Relaxed point defects in SrBaSi3Ge (Pnma)

Each is one defect in a periodic cell, named by the atoms that it adds and removes. Nearby atoms may have rearranged, and its site needn't be the most stable one. Unless it was free, the lattice is the bulk crystal's, which may come from another functional.

One interstitial Sr atom (Ba8Ge8Si24Sr9, charge +1, atomic moments summing to 0.4 μB), loosely relaxed in r2SCAN:
49
Lattice="8.77 -6.6631 0 8.77 6.6631 0 0 0 11.3987" pbc="T T T"
Si 12.709 -3.551 0.068
Ge 6.954 5.032 0.466
Ge 6.952 -1.693 0.59
Sr 4.664 0.585 1.024
Si 12.597 1.535 1.01
Ba 7.706 1.808 1.002
Ba 7.449 -5.014 1.063
Si 10.757 -3.797 1.589
Si 10.611 0.398 1.687
Si 1.787 0.472 1.684
Si 10.657 2.766 1.714
Sr 13.103 -1.574 2.407
Sr 4.317 -2.194 2.55
Sr 8.741 -1.722 3.416
Sr 8.709 5.004 3.444
Si 6.169 0.382 3.911
Si 6.187 2.788 3.902
Si 14.961 0.439 4.102
Si 6.359 -3.863 4.152
Si 8.14 1.566 4.612
Ba 2.92 1.574 4.693
Si 8.217 -5.189 4.799
Ba 11.735 1.564 4.758
Ge 11.401 -1.706 5.246
Ge 2.626 -1.78 5.277
Ge 6.121 1.602 6.044
Ge 14.965 1.6 6.27
Si 9.379 -1.656 6.683
Ba 14.578 -1.705 6.749
Si 9.386 4.881 6.739
Ba 5.808 -1.713 6.781
Si 11.31 -2.894 7.379
Si 2.572 -0.569 7.403
Si 11.364 -0.518 7.412
Si 11.37 3.715 7.451
Sr 8.819 1.633 7.935
Sr 8.901 -5.01 8.025
Sr 4.478 1.648 8.83
Sr 13.299 1.568 9.158
Si 15.869 -0.41 9.73
Si 6.907 3.862 9.723
Si 6.94 -2.821 9.805
Si 6.756 -0.42 9.89
Ba 10.093 -1.665 10.362
Si 13.713 -1.558 10.369
Ba 10.183 4.991 10.417
Si 4.908 -1.86 10.512
Ge 10.612 -4.992 10.874
Ge 10.629 1.627 10.931

One interstitial Ge atom (Ba8Ge9Si24Sr8, charge +2), relaxed in r2SCAN:
49
Lattice="8.77 -6.6631 0 8.77 6.6631 0 0 0 11.3987" pbc="T T T"
Ge 6.979 -1.634 0.384
Ge 6.946 5.046 0.401
Ba 7.297 -4.964 0.94
Si 3.762 1.684 0.936
Ba 7.227 1.682 0.896
Si 12.386 1.734 1.115
Si 10.593 -3.754 1.581
Si 1.781 0.532 1.58
Si 10.449 0.479 1.706
Si 10.367 2.907 1.745
Sr 4.218 -1.678 2.158
Sr 13.064 -1.625 2.192
Sr 8.695 -1.812 3.19
Sr 8.709 5.289 3.305
Si 6.25 -3.756 3.996
Si 6.039 0.343 4.013
Si 15.023 0.525 3.997
Si 6.479 2.718 3.992
Ge 8.946 2.416 4.177
Ba 2.941 1.696 4.558
Ba 12.002 1.722 4.646
Si 8.206 -4.943 4.687
Ge 11.403 -1.527 5.109
Ge 2.606 -1.609 5.162
Si 8.055 0.452 5.25
Ge 6.098 1.62 6.172
Ge 14.977 1.705 6.159
Si 9.344 -1.212 6.492
Si 9.338 4.983 6.578
Ba 5.658 -1.678 6.734
Ba 14.6 -1.62 6.692
Si 11.043 -2.74 7.211
Si 2.497 -0.424 7.312
Si 11.403 -0.36 7.294
Si 11.31 3.853 7.308
Sr 8.838 -5.021 7.946
Sr 8.865 1.829 8.056
Sr 4.424 1.659 9.092
Sr 13.184 1.733 9.189
Si 6.945 -2.841 9.647
Si 6.953 -0.459 9.628
Si 15.708 -0.421 9.655
Si 6.88 3.863 9.665
Si 4.973 -1.631 10.31
Ba 10.141 -1.603 10.309
Si 13.701 -1.559 10.31
Ba 10.14 5.046 10.319
Ge 10.522 -4.938 10.85
Ge 10.4 1.713 10.985

One interstitial Ge atom (Ba8Ge9Si24Sr8, charge +4), loosely relaxed in r2SCAN:
49
Lattice="8.77 -6.6631 0 8.77 6.6631 0 0 0 11.3987" pbc="T T T"
Ge 4.422 -0.038 0.112
Si 3.924 2.502 0.326
Ge 6.639 -1.452 0.498
Ge 6.997 4.947 0.601
Ba 7.3 -4.988 1.058
Si 12.548 1.594 1.065
Ba 7.452 1.699 1.09
Si 2.262 0.421 1.489
Si 10.804 -3.909 1.694
Si 10.576 0.405 1.723
Si 10.579 2.778 1.776
Sr 13.114 -1.565 2.43
Sr 4.287 -1.955 2.59
Sr 8.751 -1.652 3.447
Sr 8.796 4.949 3.6
Si 6.328 -3.887 4.041
Si 6.241 0.507 3.99
Si 6.261 2.889 4.016
Si 15.09 0.411 4.057
Si 8.293 -5.061 4.714
Ba 3.086 1.638 4.731
Ba 11.814 1.592 4.728
Si 8.226 1.66 4.703
Ge 11.445 -1.692 5.269
Ge 2.82 -1.698 5.501
Ge 6.218 1.682 6.143
Ge 15.024 1.623 6.19
Ba 6.102 -1.67 6.567
Si 9.437 -1.632 6.715
Ba 14.624 -1.669 6.759
Si 9.584 4.995 7.041
Si 11.349 -2.872 7.399
Si 11.409 -0.492 7.413
Si 2.819 -0.46 7.592
Si 11.519 3.733 7.595
Sr 8.892 -5.02 7.958
Sr 8.889 1.652 7.966
Sr 4.601 1.844 8.79
Sr 13.198 1.502 9.204
Si 4.388 -1.433 9.458
Si 6.735 -0.417 9.654
Si 15.54 -0.545 9.846
Si 7.011 3.766 9.813
Si 6.361 -2.74 9.86
Ba 10.108 -1.631 10.345
Ba 9.991 4.929 10.548
Si 13.721 -1.984 10.612
Ge 10.494 -4.961 10.847
Ge 10.541 1.648 10.992

One interstitial Ge atom (Ba8Ge9Si24Sr8, charge -2), loosely relaxed in r2SCAN:
49
Lattice="8.77 -6.6631 0 8.77 6.6631 0 0 0 11.3987" pbc="T T T"
Ge 7.006 -1.662 0.463
Ge 7.013 4.988 0.465
Si 3.798 1.681 0.553
Ba 7.39 -5.002 1.012
Ba 7.482 1.66 0.962
Si 12.602 1.652 0.962
Si 10.691 -3.825 1.528
Si 1.934 0.497 1.531
Si 10.648 0.462 1.674
Si 10.656 2.867 1.668
Sr 13.15 -1.825 2.356
Sr 4.383 -1.509 2.354
Ge 4.775 1.666 2.846
Sr 8.73 -1.733 3.376
Sr 8.739 5.06 3.376
Si 6.129 -3.781 3.971
Si 14.897 0.444 3.967
Si 6.409 0.325 4.106
Si 6.409 3.003 4.113
Si 8.066 -5.005 4.629
Ba 11.75 1.659 4.61
Si 8.305 1.662 4.726
Ba 2.593 1.658 4.926
Ge 2.682 -1.687 5.238
Ge 11.447 -1.652 5.237
Ge 14.852 1.661 6.12
Ge 6.22 1.658 6.174
Si 9.4 -1.629 6.649
Si 9.404 4.958 6.649
Ba 5.817 -1.674 6.764
Ba 14.585 -1.657 6.765
Si 11.334 -2.83 7.414
Si 2.57 -0.512 7.417
Si 11.357 -0.453 7.383
Si 11.361 3.776 7.381
Sr 8.777 -5.001 7.995
Sr 8.887 1.664 7.97
Sr 4.495 1.663 9.001
Sr 13.281 1.66 9.143
Si 6.952 -2.866 9.721
Si 6.994 -0.469 9.701
Si 15.734 -0.466 9.721
Si 6.988 3.801 9.701
Ba 10.204 -1.678 10.385
Si 13.774 -1.705 10.392
Si 5 -1.609 10.384
Ba 10.198 5.01 10.383
Ge 10.262 -5.002 10.756
Ge 10.582 1.662 10.919

One interstitial Ge atom (Ba8Ge9Si24Sr8, charge +3, atomic moments summing to 0.4 μB), loosely relaxed in r2SCAN:
49
Lattice="8.77 -6.6631 0 8.77 6.6631 0 0 0 11.3987" pbc="T T T"
Ge 4.367 -0.059 0.11
Si 3.909 2.526 0.313
Ge 6.629 -1.466 0.492
Ge 7.008 4.977 0.584
Ba 7.308 -4.977 1.041
Si 12.54 1.602 1.072
Ba 7.411 1.703 1.056
Si 2.239 0.406 1.537
Si 10.78 -3.902 1.692
Si 10.567 0.412 1.736
Si 10.568 2.786 1.77
Sr 13.116 -1.575 2.407
Sr 4.28 -1.939 2.574
Sr 8.749 -1.667 3.439
Sr 8.808 4.967 3.581
Si 6.318 -3.884 4.05
Si 6.248 0.51 3.995
Si 6.266 2.893 4.021
Si 15.084 0.413 4.056
Si 8.285 -5.062 4.725
Ba 3.072 1.63 4.72
Ba 11.823 1.589 4.731
Si 8.226 1.666 4.711
Ge 11.454 -1.699 5.272
Ge 2.815 -1.706 5.488
Ge 6.213 1.686 6.15
Ge 15.02 1.618 6.201
Ba 6.105 -1.665 6.575
Si 9.439 -1.639 6.717
Ba 14.633 -1.66 6.783
Si 9.584 4.977 7.031
Si 11.35 -2.882 7.404
Si 11.41 -0.499 7.416
Si 2.818 -0.463 7.577
Si 11.534 3.727 7.593
Sr 8.882 -5.041 7.992
Sr 8.894 1.655 7.979
Sr 4.597 1.82 8.84
Sr 13.206 1.491 9.21
Si 4.405 -1.44 9.433
Si 6.745 -0.449 9.644
Si 6.381 -2.767 9.849
Si 15.626 -0.496 9.833
Si 7.01 3.796 9.802
Ba 10.131 -1.646 10.354
Ba 10.007 4.941 10.53
Si 13.738 -1.921 10.602
Ge 10.478 -4.982 10.871
Ge 10.535 1.638 10.998

One interstitial Ge atom (Ba8Ge9Si24Sr8, charge +1, atomic moments summing to 0.4 μB), relaxed in r2SCAN:
49
Lattice="8.77 -6.6631 0 8.77 6.6631 0 0 0 11.3987" pbc="T T T"
Ge 6.962 -1.623 0.398
Ge 6.959 5.08 0.413
Ba 7.303 -4.953 0.95
Si 3.75 1.706 0.936
Ba 7.194 1.705 0.863
Si 12.364 1.727 1.127
Si 10.575 -3.744 1.584
Si 1.778 0.538 1.585
Si 10.408 0.491 1.71
Si 10.359 2.932 1.726
Sr 4.212 -1.657 2.184
Sr 13.058 -1.618 2.212
Sr 8.679 -1.803 3.209
Sr 8.701 5.264 3.326
Si 6.46 2.764 3.939
Si 6.226 -3.759 3.993
Si 6.053 0.388 4.019
Si 14.992 0.52 3.986
Ge 8.93 2.343 4.045
Ba 2.961 1.711 4.571
Si 8.181 -4.956 4.67
Ba 11.97 1.706 4.678
Ge 11.375 -1.598 5.135
Ge 2.594 -1.607 5.173
Si 8.107 0.393 5.267
Ge 6.157 1.664 6.135
Ge 14.964 1.702 6.153
Si 9.313 -1.499 6.532
Si 9.339 5.017 6.613
Ba 5.697 -1.66 6.714
Ba 14.59 -1.62 6.685
Si 11.37 -2.792 7.301
Si 2.511 -0.405 7.318
Si 11.319 -0.409 7.286
Si 11.315 3.873 7.324
Sr 8.875 -4.907 7.902
Sr 8.87 1.811 8.031
Sr 4.442 1.704 9.065
Sr 13.163 1.721 9.17
Si 6.927 -0.45 9.641
Si 6.922 -2.829 9.657
Si 15.703 -0.391 9.656
Si 6.909 3.893 9.674
Si 4.951 -1.619 10.329
Ba 10.126 -1.603 10.284
Si 13.714 -1.564 10.329
Ba 10.127 5.056 10.31
Ge 10.518 -4.934 10.849
Ge 10.394 1.711 10.975

One interstitial Ge atom (Ba8Ge9Si24Sr8, charge -1, atomic moments summing to 0.4 μB), loosely relaxed in r2SCAN:
49
Lattice="8.77 -6.6631 0 8.77 6.6631 0 0 0 11.3987" pbc="T T T"
Ge 7.034 -1.657 0.46
Ge 7.036 4.984 0.461
Si 3.768 1.677 0.654
Ba 7.349 -5.003 1.023
Ba 7.511 1.661 0.966
Si 12.594 1.657 0.964
Si 10.645 -3.821 1.554
Si 1.885 0.491 1.559
Si 10.643 0.464 1.667
Si 10.649 2.866 1.663
Sr 13.143 -1.802 2.341
Sr 4.376 -1.533 2.341
Ge 4.76 1.663 2.916
Sr 8.738 -1.74 3.387
Sr 8.745 5.064 3.387
Si 6.12 -3.781 3.969
Si 14.886 0.445 3.964
Si 6.426 0.289 4.065
Si 6.424 3.042 4.069
Si 8.052 -5.004 4.625
Ba 11.749 1.66 4.61
Si 8.297 1.666 4.668
Ba 2.534 1.66 4.999
Ge 2.692 -1.676 5.243
Ge 11.458 -1.66 5.242
Ge 6.186 1.663 6.093
Ge 14.847 1.662 6.114
Si 9.404 -1.654 6.643
Si 9.408 4.986 6.645
Ba 5.815 -1.68 6.744
Ba 14.582 -1.647 6.743
Si 11.354 -2.815 7.426
Si 2.591 -0.524 7.431
Si 11.347 -0.448 7.377
Si 11.35 3.773 7.374
Sr 8.877 1.664 7.919
Sr 8.786 -5.002 7.96
Sr 4.511 1.662 9.028
Sr 13.273 1.661 9.145
Si 6.975 -2.859 9.717
Si 7.008 -0.475 9.696
Si 15.752 -0.475 9.716
Si 7.001 3.804 9.697
Ba 10.218 -1.66 10.385
Si 13.792 -1.695 10.402
Si 5.022 -1.624 10.4
Ba 10.215 4.986 10.384
Ge 10.31 -5.004 10.786
Ge 10.574 1.662 10.912

One interstitial Si atom (Ba8Ge8Si25Sr8, charge +2), relaxed in r2SCAN:
49
Lattice="8.77 -6.6631 0 8.77 6.6631 0 0 0 11.3987" pbc="T T T"
Ge 7.02 4.99 0.347
Ge 6.973 -1.635 0.39
Ba 7.087 -5.016 0.708
Si 12.504 1.622 0.957
Ba 7.319 1.66 0.968
Si 3.58 1.63 1.196
Si 10.512 0.497 1.622
Si 10.602 2.898 1.609
Si 1.545 0.425 1.709
Si 10.478 -3.646 1.762
Sr 13.053 -1.678 2.16
Sr 4.286 -1.63 2.175
Sr 8.699 4.824 3.179
Si 9.029 -4.824 3.357
Sr 8.735 -1.532 3.378
Si 6.702 -4.049 3.805
Si 14.917 0.31 4.004
Si 6.252 0.465 4.003
Si 6.259 2.85 3.975
Ba 11.741 1.649 4.543
Ba 3.217 1.724 4.713
Si 8.217 1.661 4.671
Ge 2.695 -1.566 5.097
Si 8.236 -6.17 5.177
Ge 11.417 -1.653 5.185
Ge 15.093 1.711 6.071
Ge 6.213 1.675 6.151
Si 9.398 5.402 6.448
Si 9.396 -1.652 6.642
Ba 14.515 -1.697 6.68
Ba 5.869 -1.624 6.671
Si 11.116 3.898 7.211
Si 2.679 -0.397 7.297
Si 11.355 -0.435 7.316
Si 11.367 -2.811 7.36
Sr 8.857 1.63 7.923
Sr 8.92 -4.843 8.06
Sr 13.2 1.67 9.074
Sr 4.408 1.705 9.227
Si 6.911 -2.791 9.633
Si 15.739 -0.514 9.575
Si 6.944 3.77 9.622
Si 6.934 -0.42 9.651
Si 13.758 -1.656 10.304
Si 4.947 -1.597 10.318
Ba 10.143 -1.608 10.324
Ba 10.152 5.036 10.307
Ge 10.503 1.697 10.88
Ge 10.366 -4.942 11.041

One interstitial Si atom (Ba8Ge8Si25Sr8, charge +4), loosely relaxed in r2SCAN:
49
Lattice="8.77 -6.6631 0 8.77 6.6631 0 0 0 11.3987" pbc="T T T"
Si 4.231 0.153 0.149
Ge 6.503 -1.347 0.454
Ge 6.96 5.06 0.462
Ba 7.497 1.78 0.874
Ba 7.264 -4.949 1.036
Si 12.476 1.631 0.955
Si 10.491 0.443 1.609
Si 11.022 -3.93 1.662
Si 2.161 0.343 1.708
Si 10.508 2.81 1.66
Si 4.374 1.681 2.005
Sr 13.032 -1.473 2.236
Sr 4.174 -1.973 2.507
Sr 8.633 -1.597 3.392
Sr 8.685 5.016 3.478
Si 5.899 0.527 3.829
Si 5.993 2.989 3.85
Si 6.212 -3.82 4.016
Si 14.917 0.468 4.027
Si 7.923 1.704 4.399
Ba 11.696 1.633 4.641
Si 8.122 -5.05 4.706
Ba 2.679 1.645 4.898
Ge 11.322 -1.643 5.214
Ge 2.659 -1.695 5.343
Ge 5.922 1.752 5.941
Ge 14.875 1.693 6.165
Ba 5.846 -1.619 6.573
Si 9.284 -1.597 6.656
Ba 14.49 -1.574 6.722
Si 9.402 5.006 6.816
Si 11.247 -0.408 7.348
Si 11.23 -2.777 7.376
Si 11.329 3.728 7.441
Si 2.665 -0.531 7.509
Sr 8.746 1.724 7.821
Sr 8.809 -5.031 7.99
Sr 4.518 1.94 8.884
Sr 13.166 1.605 9.099
Si 6.725 -0.326 9.63
Si 4.523 -1.426 9.728
Si 15.706 -0.372 9.728
Si 6.943 3.924 9.672
Si 6.534 -2.687 9.832
Ba 10.16 -1.646 10.333
Si 13.733 -1.571 10.383
Ba 10.002 4.973 10.409
Ge 10.498 1.673 10.866
Ge 2.136 1.556 10.952

One interstitial Si atom (Ba8Ge8Si25Sr8, charge -2), loosely relaxed in r2SCAN:
49
Lattice="8.77 -6.6631 0 8.77 6.6631 0 0 0 11.3987" pbc="T T T"
Ge 7.014 -1.665 0.463
Ge 7.018 4.992 0.466
Si 3.855 1.671 0.667
Ba 7.4 -5.003 1.008
Ba 7.497 1.662 0.96
Si 12.605 1.655 0.953
Si 10.695 -3.827 1.52
Si 1.931 0.496 1.528
Si 10.652 0.463 1.664
Si 10.66 2.867 1.658
Sr 13.148 -1.823 2.348
Sr 4.381 -1.51 2.347
Si 4.827 1.666 2.87
Sr 8.718 -1.724 3.386
Sr 8.725 5.051 3.387
Si 6.13 -3.784 3.969
Si 14.898 0.446 3.966
Si 6.362 0.333 4.085
Si 6.36 2.997 4.093
Si 8.069 -5.004 4.632
Ba 11.745 1.661 4.614
Si 8.277 1.664 4.709
Ba 2.598 1.66 4.972
Ge 2.676 -1.686 5.234
Ge 11.441 -1.651 5.234
Ge 14.856 1.661 6.121
Ge 6.206 1.659 6.171
Si 9.394 -1.633 6.647
Si 9.4 4.964 6.648
Ba 5.806 -1.671 6.758
Ba 14.574 -1.658 6.759
Si 11.335 -2.823 7.413
Si 2.573 -0.517 7.416
Si 11.348 -0.448 7.377
Si 11.353 3.772 7.375
Sr 8.877 1.665 7.95
Sr 8.798 -5.001 7.979
Sr 4.474 1.663 9.05
Sr 13.277 1.66 9.135
Si 6.956 -2.865 9.717
Si 6.991 -0.47 9.701
Si 15.736 -0.467 9.716
Si 6.984 3.802 9.703
Ba 10.201 -1.678 10.373
Si 13.777 -1.697 10.394
Si 5.005 -1.619 10.388
Ba 10.197 5.007 10.372
Ge 10.292 -5.005 10.751
Ge 10.582 1.662 10.909

One interstitial Si atom (Ba8Ge8Si25Sr8, charge +3, atomic moments summing to 0.3 μB), loosely relaxed in r2SCAN:
49
Lattice="8.77 -6.6631 0 8.77 6.6631 0 0 0 11.3987" pbc="T T T"
Si 4.161 0.11 0.166
Ge 6.531 -1.376 0.437
Ge 6.956 5.055 0.463
Ba 7.496 1.767 0.893
Ba 7.291 -4.953 1.048
Si 12.49 1.636 0.963
Si 10.506 0.452 1.632
Si 11.012 -3.901 1.654
Si 2.125 0.365 1.701
Si 10.529 2.832 1.656
Si 4.376 1.66 2.036
Sr 13.037 -1.511 2.248
Sr 4.186 -1.904 2.524
Sr 8.633 -1.606 3.373
Sr 8.675 5.013 3.471
Si 5.917 0.501 3.842
Si 5.977 2.998 3.848
Si 6.203 -3.812 3.998
Si 14.921 0.467 4.003
Si 7.926 1.727 4.411
Ba 11.693 1.642 4.629
Si 8.113 -5.038 4.708
Ba 2.677 1.645 4.877
Ge 11.328 -1.637 5.205
Ge 2.652 -1.686 5.348
Ge 5.927 1.749 5.948
Ge 14.856 1.691 6.148
Ba 5.863 -1.611 6.563
Si 9.291 -1.592 6.646
Ba 14.497 -1.585 6.709
Si 9.405 5.009 6.831
Si 11.251 -0.409 7.345
Si 11.235 -2.778 7.366
Si 11.336 3.73 7.443
Si 2.671 -0.528 7.521
Sr 8.746 1.718 7.821
Sr 8.803 -5.019 7.997
Sr 4.505 1.926 8.908
Sr 13.166 1.604 9.102
Si 6.75 -0.342 9.614
Si 4.532 -1.402 9.696
Si 15.704 -0.382 9.723
Si 6.943 3.915 9.675
Si 6.537 -2.698 9.805
Ba 10.166 -1.659 10.343
Si 13.731 -1.578 10.39
Ba 10.019 4.976 10.435
Ge 2.075 1.568 10.941
Ge 10.501 1.665 10.877

One interstitial Si atom (Ba8Ge8Si25Sr8, charge +1, atomic moments summing to 0.4 μB), loosely relaxed in r2SCAN:
49
Lattice="8.77 -6.6631 0 8.77 6.6631 0 0 0 11.3987" pbc="T T T"
Ge 6.971 -1.627 0.388
Ge 7.004 4.984 0.365
Ba 7.071 -5.006 0.702
Si 12.496 1.642 0.97
Ba 7.324 1.666 0.975
Si 3.578 1.651 1.204
Si 10.52 0.485 1.629
Si 10.577 2.899 1.623
Si 10.482 -3.584 1.718
Si 1.563 0.393 1.692
Sr 13.047 -1.67 2.173
Sr 4.255 -1.618 2.17
Sr 8.704 4.857 3.205
Si 9.042 -4.814 3.252
Sr 8.749 -1.542 3.345
Si 6.724 -4.024 3.812
Si 14.985 0.329 4.01
Si 6.235 0.465 3.988
Si 6.239 2.852 3.974
Ba 11.759 1.663 4.546
Ba 3.163 1.701 4.718
Si 8.202 1.662 4.657
Ge 2.67 -1.599 5.125
Si 8.308 -6.081 5.202
Ge 11.422 -1.643 5.177
Ge 6.199 1.664 6.143
Ge 15.068 1.717 6.065
Si 9.385 5.312 6.515
Si 9.397 -1.643 6.628
Ba 14.54 -1.697 6.67
Ba 5.851 -1.639 6.654
Si 11.357 -2.822 7.343
Si 2.665 -0.439 7.322
Si 11.362 -0.445 7.319
Si 11.226 3.85 7.259
Sr 8.871 1.659 7.899
Sr 8.912 -4.886 8.071
Sr 13.198 1.678 9.057
Sr 4.391 1.696 9.228
Si 6.911 -2.785 9.628
Si 15.725 -0.517 9.594
Si 6.93 -0.414 9.643
Si 6.93 3.77 9.631
Si 13.745 -1.658 10.317
Si 4.948 -1.596 10.321
Ba 10.138 -1.612 10.321
Ba 10.137 5.03 10.305
Ge 10.503 1.696 10.889
Ge 10.381 -4.943 11.032

One interstitial Si atom (Ba8Ge8Si25Sr8, charge -1, atomic moments summing to 0.4 μB), loosely relaxed in r2SCAN:
49
Lattice="8.77 -6.6631 0 8.77 6.6631 0 0 0 11.3987" pbc="T T T"
Ge 7.037 -1.658 0.461
Ge 7.037 4.984 0.461
Si 3.814 1.67 0.719
Ba 7.356 -5.003 1.024
Ba 7.515 1.661 0.968
Si 12.595 1.656 0.962
Si 10.662 -3.822 1.564
Si 1.896 0.492 1.569
Si 10.644 0.464 1.665
Si 10.649 2.865 1.66
Sr 13.137 -1.797 2.339
Sr 4.371 -1.54 2.339
Si 4.779 1.661 2.913
Sr 8.725 -1.725 3.396
Sr 8.73 5.05 3.397
Si 6.124 -3.781 3.969
Si 6.37 0.303 4.039
Si 14.89 0.447 3.965
Si 6.365 3.026 4.043
Si 8.059 -5.004 4.628
Si 8.266 1.667 4.648
Ba 11.743 1.66 4.611
Ba 2.562 1.66 4.993
Ge 2.687 -1.681 5.244
Ge 11.453 -1.654 5.242
Ge 6.169 1.663 6.088
Ge 14.851 1.663 6.115
Si 9.4 -1.642 6.646
Si 9.405 4.975 6.648
Ba 5.81 -1.677 6.74
Ba 14.577 -1.65 6.739
Si 11.348 -2.809 7.425
Si 2.586 -0.529 7.43
Si 11.346 -0.441 7.378
Si 11.349 3.766 7.376
Sr 8.864 1.664 7.904
Sr 8.798 -5.002 7.957
Sr 4.504 1.663 9.052
Sr 13.277 1.661 9.144
Si 6.982 -2.859 9.715
Si 7.007 -0.475 9.697
Si 15.758 -0.475 9.714
Si 7 3.804 9.697
Ba 10.218 -1.656 10.385
Si 13.794 -1.687 10.401
Si 5.025 -1.632 10.4
Ba 10.215 4.983 10.385
Ge 10.348 -5.002 10.794
Ge 10.574 1.661 10.909

Ba in place of one Ge atom (Ba9Ge7Si24Sr8, charge +2), relaxed in r2SCAN:
48
Lattice="8.77 -6.6631 0 8.77 6.6631 0 0 0 11.3987" pbc="T T T"
Ge 7.139 -1.715 0.479
Ge 7.134 5.053 0.48
Ba 7.357 1.666 1.046
Si 12.444 1.661 1.048
Ba 6.99 -4.994 1.114
Si 3.8 1.658 1.123
Si 10.685 -3.763 1.64
Si 1.908 0.437 1.651
Si 10.499 0.481 1.772
Si 10.5 2.852 1.77
Sr 13.028 -1.686 2.247
Sr 4.256 -1.64 2.244
Sr 8.682 -1.751 3.476
Sr 8.684 5.089 3.476
Si 5.978 -3.784 3.981
Si 6.162 0.454 4.027
Si 14.751 0.455 3.976
Si 6.165 2.881 4.034
Si 7.972 -4.996 4.413
Ba 3 1.662 4.636
Si 8.111 1.663 4.683
Ba 11.606 1.662 4.728
Ge 11.414 -1.741 5.314
Ge 2.643 -1.589 5.313
Ge 14.76 1.663 6.075
Ge 6.066 1.663 6.155
Si 9.366 -1.661 6.741
Si 9.366 4.991 6.742
Ba 5.764 -1.668 6.764
Ba 14.533 -1.656 6.768
Sr 8.747 -5 7.293
Si 11.335 -0.5 7.433
Si 11.337 3.831 7.431
Si 11.302 -2.884 7.529
Si 2.529 -0.448 7.53
Sr 8.849 1.665 7.931
Sr 4.788 1.663 9.163
Sr 13.253 1.666 9.184
Si 7.177 -2.914 9.684
Si 7.054 -0.546 9.729
Si 15.949 -0.415 9.684
Si 7.053 3.88 9.734
Ba 9.854 -5.001 10.267
Si 5.141 -1.846 10.421
Si 13.907 -1.477 10.417
Ba 10.31 -1.47 10.475
Ba 10.31 4.806 10.478
Ge 10.437 1.666 11.013

Ba in place of one Ge atom (Ba9Ge7Si24Sr8, charge +4), relaxed in r2SCAN:
48
Lattice="8.77 -6.6631 0 8.77 6.6631 0 0 0 11.3987" pbc="T T T"
Ge 7.221 -1.714 0.489
Ge 7.213 5.052 0.494
Ba 7.414 1.668 1.033
Si 12.466 1.663 1.04
Ba 6.985 -4.994 1.094
Si 3.879 1.656 1.244
Si 10.646 -3.856 1.797
Si 1.876 0.527 1.815
Si 10.517 0.484 1.756
Si 10.52 2.855 1.753
Sr 4.301 -1.69 2.208
Sr 13.069 -1.638 2.208
Sr 8.623 -1.694 3.514
Sr 8.619 5.036 3.515
Si 5.962 -3.786 3.982
Si 6.088 0.446 4.007
Si 14.732 0.458 3.975
Si 6.09 2.887 4.015
Si 7.956 -4.998 4.422
Si 8.061 1.664 4.596
Ba 11.579 1.667 4.709
Ba 2.979 1.667 4.879
Ge 11.427 -1.754 5.312
Ge 2.654 -1.568 5.313
Ge 6.06 1.66 6.128
Ge 14.706 1.661 6.069
Si 9.367 -1.7 6.732
Si 9.367 5.016 6.736
Ba 5.771 -1.684 6.78
Ba 14.535 -1.644 6.788
Sr 8.667 -5.009 7.302
Si 11.325 -0.5 7.421
Si 11.33 3.832 7.422
Si 11.306 -2.881 7.551
Si 2.536 -0.45 7.555
Sr 8.864 1.664 7.899
Sr 4.924 1.657 9.153
Sr 13.266 1.667 9.182
Si 7.297 -2.924 9.7
Si 7.144 -0.563 9.73
Si 16.065 -0.402 9.705
Si 7.137 3.898 9.736
Ba 10.013 -4.984 10.152
Si 5.239 -1.892 10.413
Si 14.004 -1.428 10.417
Ba 10.388 -1.426 10.473
Ba 10.384 4.774 10.474
Ge 10.46 1.671 10.999

Ba in place of one Ge atom (Ba9Ge7Si24Sr8, charge +3, atomic moments summing to 0.3 μB), loosely relaxed in r2SCAN:
48
Lattice="8.77 -6.6631 0 8.77 6.6631 0 0 0 11.3987" pbc="T T T"
Ge 7.188 -1.717 0.488
Ge 7.181 5.054 0.492
Ba 7.405 1.667 1.044
Si 12.467 1.662 1.048
Ba 6.999 -4.994 1.109
Si 3.898 1.662 1.208
Si 10.711 -3.814 1.701
Si 1.936 0.489 1.712
Si 10.522 0.482 1.769
Si 10.523 2.854 1.766
Sr 4.294 -1.667 2.234
Sr 13.064 -1.66 2.236
Sr 8.662 -1.721 3.502
Sr 8.661 5.062 3.503
Si 5.98 -3.785 3.984
Si 6.134 0.45 4.023
Si 14.751 0.456 3.979
Si 6.137 2.885 4.029
Si 7.972 -4.997 4.415
Si 8.093 1.663 4.645
Ba 11.603 1.664 4.722
Ba 3.004 1.664 4.759
Ge 11.423 -1.748 5.322
Ge 2.65 -1.581 5.321
Ge 6.067 1.663 6.146
Ge 14.748 1.664 6.074
Si 9.369 -1.674 6.747
Si 9.368 5.002 6.749
Ba 5.769 -1.674 6.779
Ba 14.538 -1.652 6.784
Sr 8.714 -5.001 7.288
Si 11.335 -0.499 7.431
Si 11.337 3.83 7.43
Si 11.306 -2.884 7.545
Si 2.533 -0.449 7.548
Sr 8.855 1.665 7.92
Sr 4.866 1.661 9.159
Sr 13.268 1.667 9.186
Si 7.241 -2.919 9.693
Si 7.104 -0.554 9.736
Si 16.013 -0.409 9.697
Si 7.099 3.889 9.741
Ba 9.916 -4.994 10.212
Si 5.196 -1.87 10.424
Si 13.963 -1.448 10.424
Ba 10.353 -1.447 10.476
Ba 10.35 4.78 10.475
Ge 10.462 1.667 11.011
